Relaxed crystal structures

AuAsO3 (C2/m), relaxed in HSE06:
{"group": "C2/m", "cell": {"a": 4.976, "b": 8.408, "c": 6.323, "beta": 104.71}, "sites": [["Au", "4g", 0, 0.1725, 0], ["As", "4h", 0, 0.3395, 0.5], ["O", "4i", 0.4403, 0, 0.6701], ["O", "8j", 0.1347, 0.189, 0.3378]]}

Ag3AsO4 (P-43n), relaxed in HSE06:
{"group": "P-43n", "cell": {"a": 6.191}, "sites": [["Ag", "6d", 0.25, 0, 0.5], ["As", "2a", 0, 0, 0], ["O", "8e", 0.1581, 0.1581, 0.1581]]}

Na2AuAs (Cmcm), relaxed in HSE06:
{"group": "Cmcm", "cell": {"a": 8.867, "b": 7.106, "c": 5.794}, "sites": [["Na", "8g", 0.1792, 0.6516, 0.25], ["Au", "4a", 0, 0, 0], ["As", "4c", 0, 0.2879, 0.25]]}

Ba4As2O (I4mm), relaxed in HSE06:
{"group": "I4mm", "cell": {"a": 5.124, "c": 17.568}, "sites": [["Ba", "4b", 0, 0.5, 0], ["Ba", "2a", 0, 0, 0.1714], ["Ba", "2a", 0, 0, 0.8166], ["As", "2a", 0, 0, 0.3644], ["As", "2a", 0, 0, 0.635], ["O", "2a", 0, 0, 0.0191]]}

Ag3AsO4 (R3c), relaxed in HSE06:
{"group": "R3c", "cell": {"a": 8.746, "c": 10.762}, "sites": [["Ag", "18b", 0.0185, 0.257, 0], ["As", "6a", 0, 0, 0.2404], ["O", "6a", 0, 0, 0.0818], ["O", "18b", 0.0955, 0.211, 0.2912]]}

Au2O3 (Fdd2), relaxed in HSE06:
{"group": "Fdd2", "cell": {"a": 12.793, "b": 10.485, "c": 3.964}, "sites": [["Au", "16b", 0.0454, 0.1336, 0], ["O", "16b", 0.0815, 0.2701, 0.3575], ["O", "8a", 0, 0, 0.6953]]}
